Relaxed structures: Pnma HfSi(210) on Fm-3m Cu(100)

1 cell of HfSi(210) on 8 of Cu(100), with [001] along [011]; the film is strained by −0.8% and −3.3% in the plane and +1.1% along its normal. The learned potential PET-MAD placed the film on the substrate, for up to three pairs of terminations. DFT then relaxed up to 6 Å on each side of the interface, with the rest of the substrate held and the rest of the film rigid, and the same atoms of each slab alone.

The interface (56 Cu, 20 Hf and 20 Si atoms), relaxed in r2SCAN+rVV10:
96
Lattice="5.0479 0 0 0 10.0957 0 0 0 38.4" pbc="T T F"
Cu 0 2.523 7.402
Cu 2.524 2.523 7.402
Cu 0 5.047 7.402
Cu 2.524 5.047 7.402
Cu 0 7.571 7.402
Cu 2.524 7.571 7.402
Cu 0 10.095 7.402
Cu 2.524 10.095 7.402
Cu 1.261 1.261 9.12
Cu 3.785 1.261 9.12
Cu 1.261 3.784 9.12
Cu 3.785 3.784 9.12
Cu 1.261 6.308 9.12
Cu 3.785 6.308 9.12
Cu 1.261 8.832 9.12
Cu 3.785 8.832 9.12
Cu 0.001 0.001 10.897
Cu 2.525 0.001 10.897
Cu 0.001 2.525 10.897
Cu 2.525 2.525 10.897
Cu 0.001 5.049 10.897
Cu 2.525 5.049 10.897
Cu 0.001 7.573 10.897
Cu 2.525 7.573 10.897
Cu 1.262 1.262 12.651
Cu 3.786 1.262 12.651
Cu 1.262 3.786 12.651
Cu 3.786 3.786 12.651
Cu 1.262 6.31 12.651
Cu 3.786 6.31 12.651
Cu 1.262 8.834 12.651
Cu 3.786 8.834 12.651
Cu 0.03 2.523 14.405
Cu 2.563 2.524 14.431
Cu 2.46 5.044 14.441
Cu 4.991 5.036 14.408
Cu 2.486 7.572 14.431
Cu 5.018 7.571 14.405
Cu 0.057 10.084 14.408
Cu 2.588 10.091 14.441
Cu 4.002 1.248 16.209
Cu 1.406 1.261 16.19
Cu 1.189 3.749 16.216
Cu 3.77 3.804 16.206
Cu 1.047 6.295 16.208
Cu 3.643 6.31 16.19
Cu 3.86 8.797 16.216
Cu 1.279 8.851 16.206
Cu 2.731 2.479 17.87
Cu 2.317 7.527 17.87
Cu 2.14 5 17.999
Cu 2.911 10.048 18
Cu 0.362 0.039 18.084
Cu 4.688 5.087 18.084
Cu 0.192 2.612 18.257
Cu 4.857 7.66 18.257
Si 1.857 1.316 19.706
Si 3.193 6.364 19.705
Hf 3.163 3.739 20.157
Hf 1.887 8.787 20.157
Hf 4.358 0.744 20.577
Hf 0.693 5.792 20.577
Si 0.577 3.123 20.672
Si 4.474 8.17 20.672
Hf 1.894 1.415 22.53
Si 1.943 4.08 22.456
Hf 3.156 6.463 22.53
Si 3.107 9.128 22.456
Hf 4.412 3.446 23.134
Hf 0.639 8.494 23.133
Si 4.493 0.787 23.282
Si 0.558 5.835 23.282
Si 3.073 1.759 24.982
Si 1.977 6.807 24.982
Hf 1.908 4.151 25.139
Hf 3.143 9.195 25.139
Hf 0.619 1.117 25.685
Hf 4.431 6.162 25.685
Si 4.501 3.504 25.839
Si 0.55 8.553 25.839
Si 3.079 4.449 27.506
Si 1.972 9.497 27.506
Hf 3.164 1.79 27.704
Hf 1.885 6.839 27.701
Hf 0.63 3.802 28.256
Hf 4.42 8.849 28.256
Si 0.596 1.139 28.372
Si 4.455 6.187 28.373
Hf 3.143 4.448 30.154
Hf 1.911 9.499 30.154
Si 1.924 2.086 30.27
Si 3.127 7.132 30.265
Hf 4.405 1.413 30.676
Hf 0.644 6.46 30.676
Si 0.545 3.848 31.096
Si 4.51 8.898 31.093

The strained slab of Pnma HfSi(210) alone (20 Hf and 20 Si atoms), relaxed in r2SCAN+rVV10:
40
Lattice="5.0479 0 0 0 10.0957 0 0 0 25.6" pbc="T T F"
Si 2.004 1.239 7.11
Si 3.051 6.287 7.11
Hf 3.169 3.68 7.53
Hf 1.887 8.728 7.53
Si 0.601 3.009 7.91
Si 4.454 8.057 7.91
Hf 4.441 0.633 8.048
Hf 0.614 5.681 8.048
Si 1.928 3.98 9.819
Si 3.127 9.027 9.819
Hf 1.904 1.322 9.955
Hf 3.151 6.37 9.955
Hf 4.413 3.347 10.502
Hf 0.642 8.395 10.502
Si 4.505 0.686 10.697
Si 0.55 5.734 10.697
Si 3.075 1.659 12.371
Si 1.979 6.708 12.371
Hf 1.911 4.052 12.528
Hf 3.145 9.096 12.527
Hf 0.622 1.018 13.074
Hf 4.433 6.063 13.073
Si 4.503 3.405 13.228
Si 0.552 8.454 13.228
Si 3.081 4.35 14.895
Si 1.974 9.398 14.895
Hf 3.167 1.691 15.093
Hf 1.888 6.739 15.09
Hf 0.632 3.703 15.645
Hf 4.422 8.75 15.645
Si 0.598 1.04 15.761
Si 4.458 6.088 15.762
Hf 3.146 4.349 17.543
Hf 1.913 9.399 17.543
Si 1.926 1.986 17.658
Si 3.129 7.033 17.653
Hf 4.408 1.313 18.065
Hf 0.646 6.361 18.064
Si 0.547 3.749 18.485
Si 4.513 8.799 18.482
